Relaxed structures from a DFT study of an adlayer of dmap on Si-terminated NiSi2(111)

They can include metastable forms and reference structures, such as a clean host or a free molecule. Learned potentials proposed many of the starting structures, and made any amorphous part.

A slab (C5H12NNi48OSi96), relaxed in rev-vdW-DF2 with the first 72 atoms held:
163
Lattice="13.3188 0 0 -6.6594 11.5344 0 0 0 32.5" pbc="T T F"
Si 2.22 0 6
Si 8.879 0 6
Si -1.11 1.922 6
Si 5.549 1.922 6
Si 2.22 3.845 6
Si 8.879 3.845 6
Si -1.11 5.767 6
Si 5.55 5.767 6
Si -4.44 7.69 6
Si 2.22 7.69 6
Si -1.11 9.612 6
Si 5.55 9.612 6
Ni 4.44 0 6.785
Ni 11.099 0 6.785
Ni 1.11 1.922 6.785
Ni 7.769 1.922 6.785
Ni -2.22 3.845 6.785
Ni 4.44 3.845 6.785
Ni 1.11 5.767 6.785
Ni 7.769 5.767 6.785
Ni -2.22 7.69 6.785
Ni 4.44 7.69 6.785
Ni -5.549 9.612 6.785
Ni 1.11 9.612 6.785
Si 0 0 7.57
Si 6.659 0 7.57
Si 3.33 1.922 7.57
Si 9.989 1.922 7.57
Si 0 3.845 7.57
Si 6.659 3.845 7.57
Si -3.33 5.767 7.57
Si 3.33 5.767 7.57
Si 0 7.69 7.57
Si 6.659 7.69 7.57
Si -3.33 9.612 7.57
Si 3.33 9.612 7.57
Si 4.44 0 9.139
Si 11.099 0 9.139
Si 1.11 1.922 9.139
Si 7.769 1.922 9.139
Si -2.22 3.845 9.139
Si 4.44 3.845 9.139
Si 1.11 5.767 9.139
Si 7.769 5.767 9.139
Si -2.22 7.69 9.139
Si 4.44 7.69 9.139
Si -5.549 9.612 9.139
Si 1.11 9.612 9.139
Ni 0 0 9.924
Ni 6.659 0 9.924
Ni 3.33 1.922 9.924
Ni 9.989 1.922 9.924
Ni 0 3.845 9.924
Ni 6.659 3.845 9.924
Ni -3.33 5.767 9.924
Ni 3.33 5.767 9.924
Ni 0 7.69 9.924
Ni 6.659 7.69 9.924
Ni -3.33 9.612 9.924
Ni 3.33 9.612 9.924
Si 2.22 0 10.709
Si 8.879 0 10.709
Si -1.11 1.922 10.709
Si 5.549 1.922 10.709
Si 2.22 3.845 10.709
Si 8.879 3.845 10.709
Si -1.11 5.767 10.709
Si 5.55 5.767 10.709
Si -4.44 7.69 10.709
Si 2.22 7.69 10.709
Si -1.11 9.612 10.709
Si 5.55 9.612 10.709
Si 0.008 0.013 12.277
Si 6.666 0.011 12.277
Si 3.339 1.936 12.273
Si 9.993 1.932 12.28
Si 0.004 3.852 12.275
Si 6.665 3.854 12.276
Si -3.324 5.777 12.276
Si 3.333 5.775 12.278
Si 0.001 7.7 12.275
Si 6.666 7.699 12.282
Si -3.318 9.623 12.281
Si 3.333 9.624 12.28
Ni 2.232 0.015 13.06
Ni 8.881 0.011 13.07
Ni -1.107 1.93 13.074
Ni 5.554 1.931 13.071
Ni 2.221 3.849 13.067
Ni 8.881 3.857 13.07
Ni -1.105 5.771 13.066
Ni 5.553 5.771 13.058
Ni -4.43 7.697 13.062
Ni 2.215 7.697 13.054
Ni -1.096 9.623 13.079
Ni 5.557 9.627 13.055
Si 4.442 7.699 13.83
Si -5.545 9.618 13.832
Si 4.445 0.007 13.858
Si 11.099 -0.001 13.863
Si 1.113 1.926 13.854
Si 7.772 1.929 13.86
Si -2.22 3.85 13.854
Si 4.443 3.852 13.852
Si 1.112 5.774 13.85
Si 7.767 5.781 13.858
Si -2.216 7.694 13.854
Si 1.122 9.616 13.876
Si 2.232 0.011 15.436
Si 2.222 3.852 15.444
Si 8.878 3.868 15.449
Si -1.113 5.773 15.444
Si 2.212 7.683 15.437
Si 8.876 0.018 15.459
Si 5.559 1.93 15.451
Si 12.209 1.916 15.451
Si 5.545 5.771 15.452
Si -4.422 7.699 15.46
Si -1.085 9.626 15.46
Si 5.563 9.616 15.455
Ni 4.427 7.695 16.108
Ni -5.536 9.623 16.119
Ni 4.45 0.005 16.17
Ni 1.111 1.926 16.165
Ni 7.771 1.942 16.171
Ni 4.44 3.845 16.161
Ni -2.219 3.852 16.164
Ni 1.107 5.769 16.163
Ni 7.765 5.795 16.158
Ni -2.202 7.7 16.161
Ni 1.147 9.619 16.197
Ni 4.435 11.521 16.177
Si 6.672 0.007 16.922
Si 3.334 1.927 16.886
Si 9.995 1.933 16.879
Si 0.002 3.851 16.886
Si 6.662 3.878 16.906
Si -3.338 5.785 16.915
Si 3.34 5.782 16.893
Si 0.01 7.698 16.888
Si -3.339 9.617 16.898
Si -6.652 11.529 16.898
Si 6.635 7.725 16.952
Si 3.37 9.584 16.968
O 6.584 7.886 18.618
H 4.643 7.242 18.908
N 3.456 9.555 19.07
H 5.515 10.01 19.081
H 2.067 11.159 19.098
H 10.446 0.109 19.226
H 2.67 7.571 19.152
H 1.472 8.879 19.314
C 5.398 7.864 19.42
C 3.04 10.904 19.541
C 2.484 8.56 19.593
C 4.845 9.299 19.59
H 6.157 6.216 20.586
H 2.957 10.896 20.64
H 2.57 8.505 20.69
H 4.826 9.569 20.661
C 5.755 7.224 20.753
H 6.517 7.822 21.275
H 4.865 7.147 21.396

A slab (C5H12NNi48OSi96), relaxed in rev-vdW-DF2 with the first 72 atoms held:
163
Lattice="13.3188 0 0 -6.6594 11.5344 0 0 0 32.5" pbc="T T F"
Si 2.22 0 6
Si 8.879 0 6
Si -1.11 1.922 6
Si 5.549 1.922 6
Si 2.22 3.845 6
Si 8.879 3.845 6
Si -1.11 5.767 6
Si 5.55 5.767 6
Si -4.44 7.69 6
Si 2.22 7.69 6
Si -1.11 9.612 6
Si 5.55 9.612 6
Ni 4.44 0 6.785
Ni 11.099 0 6.785
Ni 1.11 1.922 6.785
Ni 7.769 1.922 6.785
Ni -2.22 3.845 6.785
Ni 4.44 3.845 6.785
Ni 1.11 5.767 6.785
Ni 7.769 5.767 6.785
Ni -2.22 7.69 6.785
Ni 4.44 7.69 6.785
Ni -5.549 9.612 6.785
Ni 1.11 9.612 6.785
Si 0 0 7.57
Si 6.659 0 7.57
Si 3.33 1.922 7.57
Si 9.989 1.922 7.57
Si 0 3.845 7.57
Si 6.659 3.845 7.57
Si -3.33 5.767 7.57
Si 3.33 5.767 7.57
Si 0 7.69 7.57
Si 6.659 7.69 7.57
Si -3.33 9.612 7.57
Si 3.33 9.612 7.57
Si 4.44 0 9.139
Si 11.099 0 9.139
Si 1.11 1.922 9.139
Si 7.769 1.922 9.139
Si -2.22 3.845 9.139
Si 4.44 3.845 9.139
Si 1.11 5.767 9.139
Si 7.769 5.767 9.139
Si -2.22 7.69 9.139
Si 4.44 7.69 9.139
Si -5.549 9.612 9.139
Si 1.11 9.612 9.139
Ni 0 0 9.924
Ni 6.659 0 9.924
Ni 3.33 1.922 9.924
Ni 9.989 1.922 9.924
Ni 0 3.845 9.924
Ni 6.659 3.845 9.924
Ni -3.33 5.767 9.924
Ni 3.33 5.767 9.924
Ni 0 7.69 9.924
Ni 6.659 7.69 9.924
Ni -3.33 9.612 9.924
Ni 3.33 9.612 9.924
Si 2.22 0 10.709
Si 8.879 0 10.709
Si -1.11 1.922 10.709
Si 5.549 1.922 10.709
Si 2.22 3.845 10.709
Si 8.879 3.845 10.709
Si -1.11 5.767 10.709
Si 5.55 5.767 10.709
Si -4.44 7.69 10.709
Si 2.22 7.69 10.709
Si -1.11 9.612 10.709
Si 5.55 9.612 10.709
Si 0.004 0.012 12.28
Si 6.672 0.01 12.28
Si 3.337 1.934 12.279
Si 9.996 1.933 12.276
Si 0.005 3.854 12.278
Si 6.67 3.859 12.274
Si -3.323 5.776 12.278
Si 3.334 5.773 12.275
Si 0.007 7.698 12.276
Si 6.663 7.697 12.277
Si -3.324 9.621 12.282
Si 3.332 9.621 12.276
Ni 2.226 0.013 13.057
Ni 8.893 0.01 13.078
Ni -1.109 1.934 13.065
Ni 5.564 1.937 13.06
Ni 2.222 3.851 13.073
Ni 8.886 3.853 13.072
Ni -1.105 5.776 13.07
Ni 5.551 5.773 13.068
Ni -4.436 7.694 13.06
Ni 2.226 7.692 13.066
Ni -1.101 9.619 13.06
Ni 5.547 9.619 13.054
Si 4.444 0.006 13.829
Si -5.547 9.62 13.835
Si 11.113 0.004 13.872
Si 1.108 1.921 13.864
Si 7.777 1.929 13.859
Si -2.215 3.849 13.861
Si 4.444 3.849 13.852
Si 1.111 5.77 13.857
Si 7.773 5.773 13.855
Si -2.22 7.7 13.854
Si 4.443 7.696 13.852
Si 1.114 9.615 13.851
Si 5.565 1.934 15.434
Si 2.219 3.84 15.45
Si -1.106 5.783 15.449
Si 5.557 5.779 15.447
Si 2.219 7.691 15.444
Si 5.549 9.608 15.439
Si 2.23 0.001 15.461
Si 8.903 0.014 15.459
Si -1.112 1.94 15.453
Si 8.891 3.851 15.453
Si 8.875 7.689 15.453
Si -1.091 9.62 15.455
Ni 4.45 0.013 16.114
Ni 7.764 9.616 16.115
Ni 11.137 0.008 16.189
Ni 1.102 1.91 16.179
Ni 7.783 1.927 16.172
Ni -2.216 3.863 16.174
Ni 4.446 3.853 16.161
Ni 1.113 5.77 16.168
Ni 7.772 5.768 16.166
Ni -2.219 7.707 16.155
Ni 4.442 7.694 16.165
Ni 1.125 9.62 16.158
Si 6.651 0.004 16.897
Si 3.343 1.924 16.881
Si 10.009 1.928 16.923
Si 0.007 3.847 16.891
Si 6.667 3.85 16.887
Si -3.324 5.797 16.907
Si 3.335 5.774 16.888
Si -0.006 7.704 16.915
Si 6.675 7.71 16.908
Si -3.324 9.609 16.941
Si 3.336 9.618 16.875
Si -6.619 11.502 16.982
H 2.586 0.145 18.538
O -3.372 9.719 18.615
H 5.342 9.782 19.14
N -6.549 11.348 19.145
H 7.638 9.439 19.175
C -4.033 10.828 19.249
H 4.654 11.428 19.258
H 1.202 1.623 19.385
H -0.567 1.802 19.36
C -5.47 10.423 19.62
C 5.473 10.777 19.587
C 0.259 1.172 19.717
H 4.469 0.015 20.101
C -3.191 11.248 20.441
H -5.579 10.334 20.717
H 5.466 10.69 20.686
H 0.229 1.117 20.819
H 3.006 0.56 20.97
H -3.084 10.407 21.143

A slab (C5H12NNi48OSi96), relaxed in rev-vdW-DF2 with the first 72 atoms held:
163
Lattice="13.3188 0 0 -6.6594 11.5344 0 0 0 32.5" pbc="T T F"
Si 2.22 0 6
Si 8.879 0 6
Si -1.11 1.922 6
Si 5.549 1.922 6
Si 2.22 3.845 6
Si 8.879 3.845 6
Si -1.11 5.767 6
Si 5.55 5.767 6
Si -4.44 7.69 6
Si 2.22 7.69 6
Si -1.11 9.612 6
Si 5.55 9.612 6
Ni 4.44 0 6.785
Ni 11.099 0 6.785
Ni 1.11 1.922 6.785
Ni 7.769 1.922 6.785
Ni -2.22 3.845 6.785
Ni 4.44 3.845 6.785
Ni 1.11 5.767 6.785
Ni 7.769 5.767 6.785
Ni -2.22 7.69 6.785
Ni 4.44 7.69 6.785
Ni -5.549 9.612 6.785
Ni 1.11 9.612 6.785
Si 0 0 7.57
Si 6.659 0 7.57
Si 3.33 1.922 7.57
Si 9.989 1.922 7.57
Si 0 3.845 7.57
Si 6.659 3.845 7.57
Si -3.33 5.767 7.57
Si 3.33 5.767 7.57
Si 0 7.69 7.57
Si 6.659 7.69 7.57
Si -3.33 9.612 7.57
Si 3.33 9.612 7.57
Si 4.44 0 9.139
Si 11.099 0 9.139
Si 1.11 1.922 9.139
Si 7.769 1.922 9.139
Si -2.22 3.845 9.139
Si 4.44 3.845 9.139
Si 1.11 5.767 9.139
Si 7.769 5.767 9.139
Si -2.22 7.69 9.139
Si 4.44 7.69 9.139
Si -5.549 9.612 9.139
Si 1.11 9.612 9.139
Ni 0 0 9.924
Ni 6.659 0 9.924
Ni 3.33 1.922 9.924
Ni 9.989 1.922 9.924
Ni 0 3.845 9.924
Ni 6.659 3.845 9.924
Ni -3.33 5.767 9.924
Ni 3.33 5.767 9.924
Ni 0 7.69 9.924
Ni 6.659 7.69 9.924
Ni -3.33 9.612 9.924
Ni 3.33 9.612 9.924
Si 2.22 0 10.709
Si 8.879 0 10.709
Si -1.11 1.922 10.709
Si 5.549 1.922 10.709
Si 2.22 3.845 10.709
Si 8.879 3.845 10.709
Si -1.11 5.767 10.709
Si 5.55 5.767 10.709
Si -4.44 7.69 10.709
Si 2.22 7.69 10.709
Si -1.11 9.612 10.709
Si 5.55 9.612 10.709
Si 0.01 0.009 12.28
Si 6.663 0.015 12.282
Si 3.336 1.932 12.277
Si 9.996 1.935 12.277
Si 0.006 3.853 12.275
Si 6.66 3.862 12.282
Si -3.325 5.779 12.275
Si 3.339 5.769 12.272
Si 0.005 7.697 12.277
Si 6.663 7.701 12.276
Si -3.327 9.621 12.276
Si 3.34 9.621 12.28
Ni 2.232 7.684 13.046
Ni 2.232 0.007 13.076
Ni 8.887 0.014 13.056
Ni -1.102 1.93 13.07
Ni 5.551 1.936 13.064
Ni 2.222 3.849 13.068
Ni 8.881 3.858 13.065
Ni -1.105 5.773 13.064
Ni 5.548 5.787 13.084
Ni -4.439 7.697 13.069
Ni -1.113 9.62 13.055
Ni 5.559 9.619 13.069
Si -2.218 3.852 13.846
Si 1.116 5.77 13.849
Si -2.218 7.698 13.849
Si 1.115 9.614 13.803
Si 4.455 0.006 13.87
Si 11.099 0.002 13.857
Si 1.117 1.924 13.857
Si 7.768 1.925 13.853
Si 4.441 3.851 13.86
Si 7.769 5.775 13.858
Si 4.436 7.707 13.884
Si -5.546 9.618 13.862
Si -1.105 1.925 15.444
Si 2.226 3.847 15.449
Si 8.873 3.854 15.439
Si -1.106 5.78 15.44
Si -4.443 7.701 15.448
Si 2.223 7.668 15.426
Si -1.107 9.619 15.449
Si 2.247 0.011 15.458
Si 8.873 0.007 15.453
Si 5.547 1.95 15.462
Si 5.541 5.804 15.468
Si 5.568 9.625 15.459
Ni 1.119 9.587 16.062
Ni 4.479 0.017 16.178
Ni 11.091 0.001 16.169
Ni 1.119 1.924 16.168
Ni 7.767 1.921 16.16
Ni -2.216 3.858 16.154
Ni 4.436 3.876 16.169
Ni 1.112 5.764 16.161
Ni 7.763 5.775 16.169
Ni -2.227 7.697 16.155
Ni 4.422 7.74 16.212
Ni -5.531 9.626 16.173
Si 0 0.011 16.892
Si 3.351 1.93 16.921
Si 9.99 1.944 16.862
Si 0.003 3.85 16.886
Si 6.662 3.84 16.902
Si -3.329 5.778 16.882
Si 3.327 5.795 16.907
Si 0.003 7.708 16.873
Si 6.662 7.706 16.919
Si -3.3 9.635 16.908
Si 3.259 9.654 16.954
Si 0.054 11.497 16.985
O 0.161 11.099 18.603
H 9.548 0.38 18.782
N 3.048 9.831 19.069
H 2.709 7.758 19.241
H 1.226 8.755 19.197
H 4.886 8.781 19.207
H 5.034 10.564 19.207
H 7.77 1.986 19.507
C 2.507 11.169 19.502
C 2.25 8.696 19.587
C 4.443 9.716 19.578
C 0.999 11.358 19.723
C 7.422 1.244 20.241
H 6.346 1.393 20.399
H 0.664 10.643 20.495
H 2.975 11.4 20.475
H 2.241 8.712 20.689
H 4.435 9.716 20.68
H 7.945 1.414 21.194

A slab (C5H12NNi48OSi96), relaxed in rev-vdW-DF2 with the first 72 atoms held:
163
Lattice="13.3188 0 0 -6.6594 11.5344 0 0 0 32.5" pbc="T T F"
Si 2.22 0 6
Si 8.879 0 6
Si -1.11 1.922 6
Si 5.549 1.922 6
Si 2.22 3.845 6
Si 8.879 3.845 6
Si -1.11 5.767 6
Si 5.55 5.767 6
Si -4.44 7.69 6
Si 2.22 7.69 6
Si -1.11 9.612 6
Si 5.55 9.612 6
Ni 4.44 0 6.785
Ni 11.099 0 6.785
Ni 1.11 1.922 6.785
Ni 7.769 1.922 6.785
Ni -2.22 3.845 6.785
Ni 4.44 3.845 6.785
Ni 1.11 5.767 6.785
Ni 7.769 5.767 6.785
Ni -2.22 7.69 6.785
Ni 4.44 7.69 6.785
Ni -5.549 9.612 6.785
Ni 1.11 9.612 6.785
Si 0 0 7.57
Si 6.659 0 7.57
Si 3.33 1.922 7.57
Si 9.989 1.922 7.57
Si 0 3.845 7.57
Si 6.659 3.845 7.57
Si -3.33 5.767 7.57
Si 3.33 5.767 7.57
Si 0 7.69 7.57
Si 6.659 7.69 7.57
Si -3.33 9.612 7.57
Si 3.33 9.612 7.57
Si 4.44 0 9.139
Si 11.099 0 9.139
Si 1.11 1.922 9.139
Si 7.769 1.922 9.139
Si -2.22 3.845 9.139
Si 4.44 3.845 9.139
Si 1.11 5.767 9.139
Si 7.769 5.767 9.139
Si -2.22 7.69 9.139
Si 4.44 7.69 9.139
Si -5.549 9.612 9.139
Si 1.11 9.612 9.139
Ni 0 0 9.924
Ni 6.659 0 9.924
Ni 3.33 1.922 9.924
Ni 9.989 1.922 9.924
Ni 0 3.845 9.924
Ni 6.659 3.845 9.924
Ni -3.33 5.767 9.924
Ni 3.33 5.767 9.924
Ni 0 7.69 9.924
Ni 6.659 7.69 9.924
Ni -3.33 9.612 9.924
Ni 3.33 9.612 9.924
Si 2.22 0 10.709
Si 8.879 0 10.709
Si -1.11 1.922 10.709
Si 5.549 1.922 10.709
Si 2.22 3.845 10.709
Si 8.879 3.845 10.709
Si -1.11 5.767 10.709
Si 5.55 5.767 10.709
Si -4.44 7.69 10.709
Si 2.22 7.69 10.709
Si -1.11 9.612 10.709
Si 5.55 9.612 10.709
Si 0.004 0.008 12.277
Si 6.665 0.01 12.277
Si 3.34 1.93 12.282
Si 9.987 1.932 12.274
Si 0.002 3.858 12.278
Si 6.675 3.854 12.282
Si -3.321 5.777 12.276
Si 3.336 5.78 12.277
Si 0.002 7.705 12.282
Si 6.67 7.702 12.273
Si -3.323 9.62 12.276
Si 3.333 9.621 12.275
Ni 12.2 1.931 13.047
Ni 2.227 0.002 13.055
Ni 8.883 0.004 13.07
Ni 5.561 1.928 13.063
Ni 2.226 3.858 13.055
Ni 8.898 3.854 13.085
Ni -1.108 5.78 13.067
Ni 5.562 5.781 13.058
Ni -4.433 7.695 13.069
Ni 2.221 7.701 13.071
Ni -1.112 9.63 13.082
Ni 5.552 9.619 13.064
Si 11.1 0.008 13.848
Si 1.108 1.928 13.815
Si 4.445 3.848 13.831
Si 4.443 7.694 13.847
Si -5.543 9.618 13.848
Si 4.435 0.021 13.883
Si 7.773 1.927 13.861
Si -2.202 3.851 13.885
Si 1.111 5.769 13.858
Si 7.776 5.771 13.857
Si -2.215 7.695 13.861
Si 1.107 9.618 13.861
Si 2.218 0.001 15.448
Si 12.193 1.918 15.427
Si 2.227 3.843 15.448
Si 5.565 5.775 15.43
Si -4.427 7.691 15.448
Si 2.217 7.694 15.449
Si 5.553 9.617 15.437
Si 8.873 0.005 15.45
Si 5.57 1.933 15.465
Si 8.916 3.855 15.469
Si -1.105 5.789 15.456
Si -1.119 9.648 15.465
Ni 1.085 1.914 16.086
Ni 4.448 3.851 16.119
Ni 4.421 0.05 16.199
Ni 7.796 1.933 16.169
Ni -2.162 3.856 16.21
Ni 1.115 5.763 16.172
Ni 7.782 5.767 16.168
Ni -2.216 7.712 16.172
Ni 4.445 7.697 16.157
Ni -5.543 9.606 16.154
Ni 1.101 9.621 16.172
Ni 4.433 11.533 16.158
Si 0.003 0.001 16.861
Si 6.649 0.025 16.927
Si 10.015 1.933 16.904
Si 6.649 3.848 16.898
Si -3.313 5.777 16.917
Si 3.35 5.766 16.867
Si 0.006 7.689 16.899
Si 6.666 7.692 16.882
Si -3.327 9.642 16.905
Si 3.328 9.616 16.887
Si 3.258 1.99 16.992
Si 0.092 3.819 16.979
O 3.091 2.416 18.601
H 0.309 1.612 18.941
N 0.378 3.698 19.185
H -4.602 11.45 19.204
H 2.297 4.596 19.283
H -1.348 4.922 19.326
H -1.672 3.171 19.362
H 0.921 5.728 19.358
C 0.798 2.33 19.618
C 2.304 2.015 19.72
C -0.987 3.957 19.707
C 1.289 4.748 19.688
C 2.475 0.529 20.018
H 3.543 0.292 20.118
H 0.389 2.162 20.632
H 2.718 2.593 20.565
H -0.965 3.978 20.81
H 1.319 4.718 20.791
H 1.965 0.254 20.954

A slab (C5H12NNi48OSi96), relaxed in rev-vdW-DF2 with the first 72 atoms held:
163
Lattice="13.3188 0 0 -6.6594 11.5344 0 0 0 32.5" pbc="T T F"
Si 2.22 0 6
Si 8.879 0 6
Si -1.11 1.922 6
Si 5.549 1.922 6
Si 2.22 3.845 6
Si 8.879 3.845 6
Si -1.11 5.767 6
Si 5.55 5.767 6
Si -4.44 7.69 6
Si 2.22 7.69 6
Si -1.11 9.612 6
Si 5.55 9.612 6
Ni 4.44 0 6.785
Ni 11.099 0 6.785
Ni 1.11 1.922 6.785
Ni 7.769 1.922 6.785
Ni -2.22 3.845 6.785
Ni 4.44 3.845 6.785
Ni 1.11 5.767 6.785
Ni 7.769 5.767 6.785
Ni -2.22 7.69 6.785
Ni 4.44 7.69 6.785
Ni -5.549 9.612 6.785
Ni 1.11 9.612 6.785
Si 0 0 7.57
Si 6.659 0 7.57
Si 3.33 1.922 7.57
Si 9.989 1.922 7.57
Si 0 3.845 7.57
Si 6.659 3.845 7.57
Si -3.33 5.767 7.57
Si 3.33 5.767 7.57
Si 0 7.69 7.57
Si 6.659 7.69 7.57
Si -3.33 9.612 7.57
Si 3.33 9.612 7.57
Si 4.44 0 9.139
Si 11.099 0 9.139
Si 1.11 1.922 9.139
Si 7.769 1.922 9.139
Si -2.22 3.845 9.139
Si 4.44 3.845 9.139
Si 1.11 5.767 9.139
Si 7.769 5.767 9.139
Si -2.22 7.69 9.139
Si 4.44 7.69 9.139
Si -5.549 9.612 9.139
Si 1.11 9.612 9.139
Ni 0 0 9.924
Ni 6.659 0 9.924
Ni 3.33 1.922 9.924
Ni 9.989 1.922 9.924
Ni 0 3.845 9.924
Ni 6.659 3.845 9.924
Ni -3.33 5.767 9.924
Ni 3.33 5.767 9.924
Ni 0 7.69 9.924
Ni 6.659 7.69 9.924
Ni -3.33 9.612 9.924
Ni 3.33 9.612 9.924
Si 2.22 0 10.709
Si 8.879 0 10.709
Si -1.11 1.922 10.709
Si 5.549 1.922 10.709
Si 2.22 3.845 10.709
Si 8.879 3.845 10.709
Si -1.11 5.767 10.709
Si 5.55 5.767 10.709
Si -4.44 7.69 10.709
Si 2.22 7.69 10.709
Si -1.11 9.612 10.709
Si 5.55 9.612 10.709
Si 0.003 0.01 12.277
Si 6.668 0.009 12.276
Si 3.332 1.938 12.281
Si 9.992 1.936 12.275
Si 0.001 3.864 12.282
Si 6.667 3.859 12.276
Si -3.325 5.78 12.276
Si 3.335 5.776 12.278
Si 0.012 7.692 12.272
Si 6.663 7.694 12.282
Si -3.326 9.616 12.28
Si 3.337 9.62 12.274
Ni -1.096 9.606 13.043
Ni 2.219 0.009 13.058
Ni 8.886 0.007 13.064
Ni -1.109 1.936 13.065
Ni 5.559 1.939 13.051
Ni 2.22 3.86 13.064
Ni 8.887 3.857 13.07
Ni -1.113 5.788 13.085
Ni 5.55 5.767 13.078
Ni -4.436 7.693 13.072
Ni 2.229 7.698 13.069
Ni 5.553 9.617 13.071
Si 4.449 0.003 13.796
Si 11.101 0.006 13.846
Si 7.769 1.93 13.848
Si 1.112 9.612 13.85
Si 1.115 1.93 13.851
Si 4.434 3.839 13.87
Si -2.218 3.856 13.858
Si 1.11 5.774 13.861
Si 7.769 5.773 13.864
Si -2.225 7.707 13.887
Si 4.444 7.689 13.858
Si -5.544 9.617 13.859
Si 8.878 0.011 15.44
Si -1.108 1.943 15.438
Si 5.559 1.929 15.444
Si -1.077 9.604 15.422
Si 5.555 9.616 15.445
Si 2.229 0.017 15.452
Si 2.205 3.871 15.46
Si 8.884 3.865 15.45
Si -1.125 5.803 15.469
Si 5.537 5.753 15.46
Si 2.23 7.693 15.45
Si 8.871 7.692 15.463
Ni -2.184 11.52 16.052
Ni 11.097 0.011 16.154
Ni 1.117 1.934 16.157
Ni 7.78 1.941 16.154
Ni 4.416 3.819 16.18
Ni -2.212 3.865 16.169
Ni 1.097 5.794 16.171
Ni 7.759 5.768 16.177
Ni -2.242 7.741 16.216
Ni 4.447 7.687 16.169
Ni -5.537 9.63 16.172
Ni 1.126 9.616 16.163
Si -0.008 0.024 16.862
Si 6.656 0.011 16.871
Si 9.992 1.937 16.885
Si 0.014 3.848 16.909
Si 6.638 3.838 16.907
Si -3.334 5.784 16.92
Si 3.325 5.757 16.922
Si -0.01 7.715 16.91
Si 6.664 7.706 16.895
Si 3.338 9.619 16.89
Si 3.334 1.857 16.959
Si -3.321 9.71 16.962
O 3.535 1.443 18.572
H -5.252 10.891 18.852
N -3.393 9.988 19.095
H -3.212 7.881 19.231
H -4.895 8.491 19.201
H -1.368 9.421 19.238
H -1.657 11.188 19.256
H 1.659 1.509 19.439
C -4.388 11.028 19.524
C 2.636 1.003 19.583
C -3.883 8.673 19.59
C -2.025 10.22 19.613
H -4.73 10.754 20.538
H -3.903 8.677 20.692
H -2.034 10.194 20.715
C 3.211 1.449 20.925
H 3.323 2.541 20.922
H 4.2 1.007 21.108
H 2.538 1.17 21.749
